Relaxed structures: I4/mmm In(101) on R-3m Pt3Te4(0001)

13 cells of In(101) on 9 of Pt3Te4(0001), with [2-1-2] along [1-210]; the film is strained by +0.6% and −0.1% in the plane and −0.3% along its normal. The learned potential PET-MAD placed the film on the substrate, for up to three pairs of terminations. DFT then relaxed up to 6 Å on each side of the interface, with the rest of the substrate held and the rest of the film rigid, and the same atoms of each slab alone.

The interface (In65Pt27Te36), relaxed in r2SCAN+rVV10:
128
Lattice="11.9909 0 0 -5.9955 10.3844 0 0 0 36" pbc="T T F"
Te -0.011 2.303 6.528
Te 3.986 2.303 6.528
Te 7.983 2.303 6.528
Te -2.01 5.765 6.528
Te 1.987 5.765 6.528
Te 5.984 5.765 6.528
Te -4.008 9.226 6.528
Te -0.011 9.226 6.528
Te 3.986 9.226 6.528
Pt 1.987 1.148 7.932
Pt 5.984 1.148 7.932
Pt 9.981 1.148 7.932
Pt -0.011 4.609 7.932
Pt 3.986 4.609 7.932
Pt 7.982 4.609 7.932
Pt -2.01 8.071 7.932
Pt 1.987 8.071 7.932
Pt 5.984 8.071 7.932
Te 1.987 3.458 9.318
Te 5.984 3.458 9.318
Te 9.981 3.458 9.318
Te -0.011 6.92 9.318
Te 3.986 6.92 9.318
Te 7.983 6.92 9.318
Te -2.01 10.381 9.318
Te 1.987 10.381 9.318
Te 5.984 10.381 9.318
Te -0.018 2.305 11.983
Te 3.964 2.309 11.987
Te 7.985 2.315 11.987
Te -2.004 5.757 11.988
Te 1.979 5.767 11.996
Te 5.978 5.766 12.012
Te -4.017 9.226 11.988
Te -0.014 9.24 11.986
Te 3.985 9.244 11.998
Pt 1.978 1.149 13.213
Pt 5.982 1.164 13.196
Pt 9.987 1.16 13.221
Pt -0.007 4.6 13.218
Pt 3.978 4.61 13.22
Pt 7.989 4.609 13.218
Pt -2.005 8.066 13.192
Pt 1.993 8.076 13.202
Pt 5.985 8.076 13.219
Pt -0.001 6.911 14.649
Pt -2.011 10.38 14.638
Pt 7.984 0.009 14.651
Pt 11.977 -0.001 14.68
Pt 1.985 3.451 14.679
Pt 5.983 3.467 14.662
Pt 9.988 3.457 14.685
Pt 3.99 6.922 14.667
Pt 7.988 6.913 14.656
Te -0.011 9.22 15.838
Te -0.004 2.301 15.925
Te 4.013 2.287 15.878
Te 7.98 2.309 15.896
Te -2.004 5.788 15.885
Te 1.992 5.753 15.899
Te 5.992 5.779 15.923
Te -3.999 9.23 15.873
Te 3.96 9.221 15.901
In 11.418 0.31 18.803
In 8.184 1.062 18.838
In 4.976 1.875 18.838
In 1.71 2.708 18.814
In -1.546 3.499 18.804
In 7.223 4.271 18.804
In 3.966 5.064 18.814
In 0.716 5.913 18.824
In -2.485 6.734 18.836
In 6.304 7.508 18.801
In 3.071 8.263 18.828
In -3.315 9.919 18.836
In -0.118 9.089 18.87
In -0.101 2.283 21.527
In 8.625 3.019 21.531
In 2.153 4.725 21.545
In -1.092 5.446 21.547
In 7.7 6.22 21.549
In 6.368 0.667 21.6
In 3.133 1.519 21.571
In 5.386 3.879 21.564
In 4.53 7.065 21.562
In 1.292 7.866 21.609
In -1.935 8.651 21.605
In -5.115 9.457 21.553
In 3.653 10.23 21.561
In 4.64 0.017 24.224
In 1.411 0.816 24.224
In 10.174 1.615 24.224
In 6.946 2.413 24.224
In 3.717 3.212 24.224
In 0.489 4.011 24.224
In -2.739 4.81 24.224
In 6.023 5.609 24.224
In 2.795 6.407 24.224
In -0.433 7.206 24.224
In -3.662 8.005 24.224
In 5.101 8.804 24.224
In 1.873 9.603 24.224
In 11.585 0.287 26.843
In 8.356 1.086 26.843
In 5.128 1.885 26.843
In 1.9 2.684 26.843
In -1.329 3.483 26.843
In 7.434 4.281 26.843
In 4.206 5.08 26.843
In 0.977 5.879 26.843
In -2.251 6.678 26.843
In 6.512 7.477 26.843
In 3.283 8.275 26.843
In 0.055 9.074 26.843
In -3.173 9.873 26.843
In 6.523 0.563 29.544
In 3.295 1.361 29.544
In 0.066 2.16 29.544
In 8.829 2.959 29.544
In 5.601 3.758 29.544
In 2.372 4.557 29.544
In -0.856 5.355 29.544
In 7.907 6.154 29.544
In 4.678 6.953 29.544
In 1.45 7.752 29.544
In -1.778 8.551 29.544
In -5.007 9.35 29.544
In 3.756 10.148 29.544

The strained slab of I4/mmm In(101) alone (In65), relaxed in r2SCAN+rVV10:
65
Lattice="11.9909 0 0 -5.9955 10.3844 0 0 0 24" pbc="T T F"
In 11.392 0.344 6.722
In 8.163 1.141 6.723
In 4.935 1.942 6.723
In 1.708 2.739 6.721
In -1.523 3.536 6.724
In 7.238 4.335 6.719
In 4.008 5.139 6.723
In 0.78 5.935 6.722
In -2.447 6.732 6.723
In 6.318 7.533 6.721
In 3.09 8.332 6.723
In -0.139 9.13 6.723
In -3.366 9.928 6.723
In 6.305 0.692 9.402
In 3.076 1.49 9.402
In -0.152 2.289 9.402
In 8.608 3.089 9.401
In 5.38 3.888 9.402
In 2.152 4.686 9.402
In -1.075 5.485 9.402
In 7.686 6.283 9.402
In 4.459 7.082 9.402
In 1.231 7.882 9.403
In -1.997 8.679 9.403
In -5.224 9.479 9.402
In 3.539 10.278 9.403
In 4.504 0.101 11.991
In 1.275 0.9 11.991
In 10.038 1.699 11.991
In 6.81 2.498 11.991
In 3.581 3.296 11.991
In 0.353 4.095 11.991
In 9.116 4.894 11.991
In 5.887 5.693 11.991
In 2.659 6.492 11.991
In -0.569 7.29 11.991
In -3.798 8.089 11.991
In 4.965 8.888 11.991
In 1.736 9.687 11.991
In 11.449 0.372 14.611
In 8.22 1.171 14.611
In 4.992 1.969 14.611
In 1.764 2.768 14.611
In -1.465 3.567 14.611
In 7.298 4.366 14.611
In 4.07 5.165 14.611
In 0.841 5.963 14.611
In -2.387 6.762 14.611
In 6.376 7.561 14.611
In 3.147 8.36 14.611
In -0.081 9.159 14.611
In -3.309 9.957 14.611
In 6.387 0.647 17.311
In 3.159 1.446 17.311
In -0.07 2.244 17.311
In 8.693 3.043 17.311
In 5.465 3.842 17.311
In 2.236 4.641 17.311
In -0.992 5.44 17.311
In 7.771 6.239 17.311
In 4.542 7.037 17.311
In 1.314 7.836 17.311
In -1.914 8.635 17.311
In -5.143 9.434 17.311
In 3.62 10.233 17.311

The interface (In65Pt27Te36), relaxed in r2SCAN+rVV10:
128
Lattice="11.9909 0 0 -5.9955 10.3844 0 0 0 35.84" pbc="T T F"
Te 0.002 2.305 6.505
Te 3.999 2.305 6.505
Te 7.996 2.305 6.505
Te -1.997 5.767 6.505
Te 2 5.767 6.505
Te 5.997 5.767 6.505
Te -3.995 9.228 6.505
Te 0.002 9.228 6.505
Te 3.999 9.228 6.505
Pt 2.001 1.151 7.709
Pt 5.997 1.151 7.709
Pt 9.994 1.151 7.709
Pt 0.002 4.613 7.709
Pt 3.999 4.613 7.709
Pt 7.996 4.613 7.709
Pt -1.996 8.074 7.709
Pt 2 8.074 7.709
Pt 5.997 8.074 7.709
Pt -1.995 3.46 9.181
Pt 2.002 3.46 9.181
Pt 5.999 3.46 9.181
Pt -3.993 6.922 9.181
Pt 0.004 6.922 9.181
Pt 4.001 6.922 9.181
Pt -5.992 10.383 9.181
Pt -1.995 10.383 9.181
Pt 2.002 10.383 9.181
Te 0.005 2.308 10.411
Te 4.002 2.308 10.411
Te 7.999 2.308 10.411
Te -1.994 5.77 10.411
Te 2.003 5.77 10.411
Te 6 5.77 10.411
Te -3.992 9.231 10.411
Te 0.005 9.231 10.411
Te 4.002 9.231 10.411
Te 2.017 1.144 13.012
Te 6.017 1.137 13.035
Te 10.008 1.162 13.022
Te 0.014 4.616 13.039
Te 3.998 4.592 13.039
Te 7.993 4.604 13.023
Te -1.973 8.062 13.014
Te 2.022 8.069 13.037
Te 6.002 8.066 13
Pt 8.015 0 14.418
Pt 2.001 3.447 14.419
Pt 6.003 3.444 14.42
Pt -1.998 3.463 14.411
Pt -3.987 6.916 14.391
Pt 0.019 6.925 14.42
Pt 4.012 6.907 14.412
Pt -5.988 10.379 14.392
Pt -1.982 10.376 14.407
Te 0.009 2.291 15.81
Te 4 2.303 15.827
Te 8.007 2.306 15.832
Te -1.995 5.766 15.81
Te 6.008 5.774 15.797
Te -3.992 9.221 15.752
Te 0.003 9.227 15.826
Te 4.012 9.225 15.798
Te 2.003 5.765 15.855
In 3.413 4.265 18.649
In 0.125 4.974 18.644
In 7.492 0.293 18.726
In 1.187 1.823 18.748
In 9.809 2.674 18.728
In 2.412 7.552 18.653
In -0.868 8.117 18.735
In 4.315 0.949 18.775
In 6.536 3.467 18.756
In -3.211 5.801 18.764
In 5.6 6.771 18.758
In -4.016 8.999 18.806
In 4.798 9.974 18.764
In 8.007 2.236 21.419
In 4.744 3.013 21.405
In 1.551 3.84 21.409
In -1.69 4.638 21.432
In 7.014 5.44 21.447
In 3.814 6.232 21.41
In 0.655 7.002 21.411
In 2.985 9.422 21.43
In -0.232 10.169 21.444
In 2.519 0.607 21.497
In -0.714 1.463 21.465
In -2.582 7.791 21.501
In 6.179 8.636 21.506
In 0.792 0.011 24.061
In 9.554 0.81 24.061
In 6.326 1.609 24.061
In 3.098 2.407 24.061
In -0.131 3.206 24.061
In 8.632 4.005 24.061
In 5.404 4.804 24.061
In 2.175 5.603 24.061
In -1.053 6.401 24.061
In 7.71 7.2 24.061
In 4.481 7.999 24.061
In 1.253 8.798 24.061
In -1.975 9.596 24.061
In 7.737 0.281 26.68
In 4.508 1.08 26.68
In 1.28 1.879 26.68
In 10.043 2.678 26.68
In 6.814 3.477 26.68
In 3.586 4.275 26.68
In 0.358 5.074 26.68
In -2.871 5.873 26.68
In 5.892 6.672 26.68
In 2.664 7.471 26.68
In -0.565 8.269 26.68
In -3.793 9.068 26.68
In 4.97 9.867 26.68
In 2.675 0.556 29.38
In -0.553 1.355 29.38
In 8.209 2.154 29.38
In 4.981 2.953 29.38
In 1.753 3.752 29.38
In -1.476 4.551 29.38
In 7.287 5.349 29.38
In 4.059 6.148 29.38
In 0.83 6.947 29.38
In -2.398 7.746 29.38
In 6.365 8.545 29.38
In 3.136 9.343 29.38
In -0.092 10.142 29.38
